Relaxed structures: PbHf0.25Ge0.75O3/NaSbO3 on LSAT(001)

Each layer is strained to the substrate's lattice, and an alloy is one ordered cell. In a superlattice, the layers' middles were held while the interfaces relaxed.

Bulk PbHf0.25Ge0.75O3, strained in its (001) plane, started from a⁻a⁻c⁺ tilts (PbHf0.25Ge0.75O3), relaxed in r2SCAN:
{"group": "P-1", "cell": {"a": 5.463, "b": 5.463, "c": 7.931, "alpha": 90.0, "beta": 90.0, "gamma": 90.0}, "sites": [["Ge", "1b", 0, 0, 0.5], ["Ge", "1e", 0.5, 0.5, 0], ["Ge", "1h", 0.5, 0.5, 0.5], ["Hf", "1a", 0, 0, 0], ["O", "2i", 0.0001, 0, 0.2643], ["O", "2i", 0.2365, 0.7376, 0.5001], ["O", "2i", 0.2524, 0.2733, 0.9999], ["O", "2i", 0.2624, 0.2365, 0.5001], ["O", "2i", 0.2734, 0.7476, 0.9999], ["O", "2i", 0.4998, 0.5, 0.2611], ["Pb", "2i", 0.0001, 0.5, 0.261], ["Pb", "2i", 0.5, 0, 0.739]]}

Bulk PbHf0.25Ge0.75O3, strained in its (001) plane, started from a⁻a⁻c⁻ tilts (PbHf0.25Ge0.75O3), relaxed in r2SCAN:
{"group": "P-1", "cell": {"a": 5.463, "b": 5.463, "c": 7.931, "alpha": 90.0, "beta": 90.01, "gamma": 90.0}, "sites": [["Ge", "1b", 0, 0, 0.5], ["Ge", "1e", 0.5, 0.5, 0], ["Ge", "1h", 0.5, 0.5, 0.5], ["Hf", "1a", 0, 0, 0], ["O", "2i", 0.0005, 0.9999, 0.2643], ["O", "2i", 0.2364, 0.7375, 0.5003], ["O", "2i", 0.2524, 0.2734, 0.9998], ["O", "2i", 0.2625, 0.2364, 0.5003], ["O", "2i", 0.2734, 0.7476, 0.9997], ["O", "2i", 0.4991, 0.5, 0.2611], ["Pb", "2i", 0.0005, 0.5, 0.261], ["Pb", "2i", 0.4998, 0.9999, 0.739]]}

A superlattice of the two layers (10 Ge, 3 Hf, 11 Na, 72 O, 13 Pb and 11 Sb atoms), relaxed in r2SCAN:
120
Lattice="5.463 0 0 0 5.463 0 -0.0006 0.0002 46.846" pbc="T T T"
Sb 5.459 5.454 0.026
Ge 2.7 2.721 0.061
O 3.905 1.24 0.161
O 4.213 3.913 0.159
Na 5.442 2.594 1.835
Na 2.743 5.298 1.835
O 0.414 0.099 1.92
O 2.331 2.819 1.87
O 3.836 1.103 3.487
O 4.353 3.844 3.485
Sb 2.733 2.724 3.798
Sb 5.449 5.458 3.84
O 1.114 1.596 4.145
O 1.605 4.326 4.139
Na 2.685 0.195 5.727
O 3.196 2.608 5.735
Na 0.037 2.92 5.731
O 4.982 5.336 5.751
O 1.126 1.596 7.317
O 1.606 4.328 7.317
Sb 0 0 7.661
Sb 2.732 2.732 7.661
O 3.857 1.135 8.006
O 4.337 3.867 8.006
O 0.48 0.123 9.577
Na 5.423 2.534 9.577
O 2.251 2.854 9.577
Na 2.771 5.265 9.577
O 3.857 1.135 11.148
O 4.337 3.867 11.148
Sb 0 0 11.492
Sb 2.732 2.732 11.492
O 1.126 1.596 11.836
O 1.606 4.328 11.836
Na 2.692 0.198 13.407
O 3.212 2.609 13.407
Na 0.04 2.929 13.407
O 4.983 5.34 13.407
O 1.129 1.597 14.96
O 1.61 4.33 14.991
Sb -0.001 0.005 15.306
Sb 2.737 2.728 15.316
O 3.859 1.131 15.654
O 4.341 3.868 15.661
O 0.464 0.163 17.21
Na 5.444 2.553 17.223
O 2.279 2.807 17.227
Na 2.763 5.26 17.216
O 4.341 3.865 18.802
O 3.838 1.104 18.867
Sb 0.01 5.459 19.107
Sb 2.735 2.722 19.151
O 1.636 4.361 19.316
O 1.099 1.631 19.467
O 5.255 5.358 21.048
O 3.063 2.782 21.087
Pb 2.742 0.013 21.259
Na 0.007 2.782 21.298
O 1.422 1.472 22.993
O 1.462 4.046 23.016
Hf 0.012 0.009 23.11
Ge 2.753 2.739 23.117
O 4.024 1.424 23.204
O 4.042 4.036 23.239
O 0.065 0.01 25.196
Pb 0.007 2.734 25.156
O 2.629 2.726 25.161
Pb 2.766 5.454 25.181
Ge 0.011 0.003 27.049
O 4.074 1.344 27.011
Ge 2.716 2.729 27.049
O 4.115 4.081 27
O 1.338 1.388 27.106
O 1.384 4.123 27.094
O 2.781 2.739 28.939
Pb 5.435 2.733 28.929
Pb 2.729 5.46 28.933
O 5.424 5.46 28.905
Hf 0 0 30.983
O 1.493 1.379 30.983
O 4.084 1.493 30.983
Ge 2.731 2.732 30.983
O 1.379 3.97 30.983
O 3.969 4.084 30.983
O 0 0 33.079
Pb 2.731 0 33.053
Pb 0 2.732 33.053
O 2.73 2.732 33.054
Ge 0 0 34.949
O 4.029 1.292 34.948
O 1.292 1.433 34.949
Ge 2.731 2.732 34.949
O 4.171 4.03 34.948
O 1.433 4.171 34.949
O -0.001 0 36.819
Pb 2.731 0 36.844
Pb -0.001 2.732 36.844
O 2.732 2.732 36.844
Hf 0.001 0.005 38.929
O 1.471 1.407 38.9
O 4.061 1.482 38.939
Ge 2.729 2.734 38.882
O 1.396 3.992 38.897
O 3.98 4.072 38.938
O 0.055 0.012 41.023
Pb 0.041 2.727 41.017
O 2.635 2.769 41.045
Pb 2.741 5.432 41.018
O 4.115 1.383 42.83
O 4.087 4.14 42.835
Ge 5.449 0.012 42.902
Ge 2.745 2.739 42.922
O 1.348 1.371 42.98
O 1.342 4.124 42.985
Pb 2.705 0.027 44.819
O 2.868 2.738 44.831
Pb -0.001 2.752 44.816
O 5.315 0.017 44.853
O 1.256 1.519 46.616
O 1.516 4.196 46.619
